Relaxed structures: Fm-3m SrCl2(111) on P21 Te2O5(10-1)

2 cells of SrCl2(111) on 1 of Te2O5(10-1), with [10-1] along [010]; the film is strained by −2.5% and −4.9% in the plane and +5.3% along its normal. The learned potential PET-MAD placed the film on the substrate, for up to three pairs of terminations. DFT then relaxed up to 6 Å on each side of the interface, with the rest of the substrate held and the rest of the film rigid, and the same atoms of each slab alone.

The interface (20 Cl, 40 O, 10 Sr and 16 Te atoms), relaxed in r2SCAN+rVV10:
86
Lattice="4.6808 0 0 0 8.3112 0 0 0 53.76" pbc="T T F"
O 3.76 1.357 6.883
O 3.308 6.88 7.395
Te 4.579 5.398 7.992
Te 4.166 0.156 8.137
O 0.825 7.078 8.438
O 1.592 4.603 8.641
O 0.818 1.357 8.964
O 3.154 0.047 9.743
O 3.939 5.278 9.84
O 2.861 2.749 9.935
Te 2.275 4.508 10.496
Te 1.852 1.221 10.576
O 0.983 8.001 11.219
O 0.742 2.595 11.436
O 3.051 1.174 12.128
O 3.36 4.062 12.28
Te 4.176 2.538 13
Te 0.009 7.54 12.97
O 0.438 0.985 13.597
O 1.652 6.898 13.592
O 0.71 3.644 13.967
O 3.051 2.309 14.545
O 2.779 4.969 14.915
O 3.993 7.367 14.92
Te 1.836 3.416 15.512
Te 2.35 6.725 15.542
O 0.985 1.897 16.163
O 0.724 4.744 16.411
O 3.064 3.344 17.03
O 3.325 6.191 17.278
Te 0.009 1.363 17.899
Te 4.176 4.672 17.928
O 1.652 0.721 18.52
O 0.438 3.119 18.526
O 0.71 5.778 18.896
O 3.051 4.443 19.474
O 3.993 1.189 19.849
O 2.779 7.102 19.843
Te 1.836 5.549 20.441
Te 2.35 0.547 20.47
O 1.028 4.017 21.107
O 0.712 6.881 21.323
O 3.064 5.504 22.008
O 3.349 0.037 22.21
Te 4.429 3.575 22.736
Te 4.214 6.846 22.896
O 1.284 2.62 23.44
O 0.461 5.239 23.434
O 0.853 7.934 23.737
O 3.638 3.512 24.529
O 3.197 6.716 24.523
O 2.989 1.013 24.812
Te 2.037 2.647 25.218
Te 1.836 7.854 25.367
O 0.857 1.044 26.079
O 1.249 6.455 26.348
Cl 0.188 3.948 27.595
Cl 3.069 8.266 27.712
Sr 2.551 5.493 28.552
Sr 0.583 1.329 28.835
Cl 0.368 6.843 29.844
Cl 2.809 2.754 29.867
Cl 2.739 5.446 31.848
Cl 0.428 1.276 31.858
Sr 2.754 2.679 32.961
Sr 0.413 6.834 32.961
Cl 0.412 4.08 34.064
Cl 2.753 8.236 34.064
Cl 2.754 2.661 36.091
Cl 0.414 6.817 36.091
Sr 0.413 4.064 37.194
Sr 2.754 8.22 37.194
Cl 0.412 1.31 38.297
Cl 2.753 5.465 38.297
Cl 0.414 4.046 40.324
Cl 2.754 8.202 40.324
Sr 0.413 1.293 41.427
Sr 2.754 5.449 41.427
Cl 2.754 2.688 42.533
Cl 0.413 6.843 42.533
Cl 0.41 1.254 44.533
Cl 2.751 5.409 44.533
Sr 2.75 2.653 45.642
Sr 0.41 6.809 45.642
Cl 0.412 4.041 46.854
Cl 2.752 8.197 46.854

The strained slab of Fm-3m SrCl2(111) alone (20 Cl and 10 Sr atoms), relaxed in r2SCAN+rVV10:
30
Lattice="4.6808 0 0 0 8.3112 0 0 0 33.6" pbc="T T F"
Cl 0.437 4.103 7.143
Cl 2.774 8.265 7.144
Sr 0.436 1.336 8.351
Sr 2.775 5.491 8.351
Cl 2.778 2.738 9.463
Cl 0.436 6.894 9.459
Cl 0.435 1.301 11.46
Cl 2.773 5.457 11.461
Sr 2.774 2.696 12.564
Sr 0.434 6.851 12.564
Cl 0.433 4.097 13.667
Cl 2.773 8.253 13.667
Cl 2.775 2.678 15.694
Cl 0.434 6.834 15.694
Sr 0.434 4.081 16.797
Sr 2.774 8.237 16.797
Cl 0.433 1.327 17.9
Cl 2.773 5.482 17.9
Cl 0.434 4.064 19.927
Cl 2.775 8.219 19.927
Sr 0.434 1.31 21.03
Sr 2.774 5.466 21.03
Cl 2.774 2.705 22.136
Cl 0.434 6.86 22.136
Cl 0.431 1.271 24.137
Cl 2.771 5.426 24.137
Sr 2.771 2.67 25.245
Sr 0.43 6.826 25.245
Cl 0.432 4.058 26.457
Cl 2.772 8.214 26.457
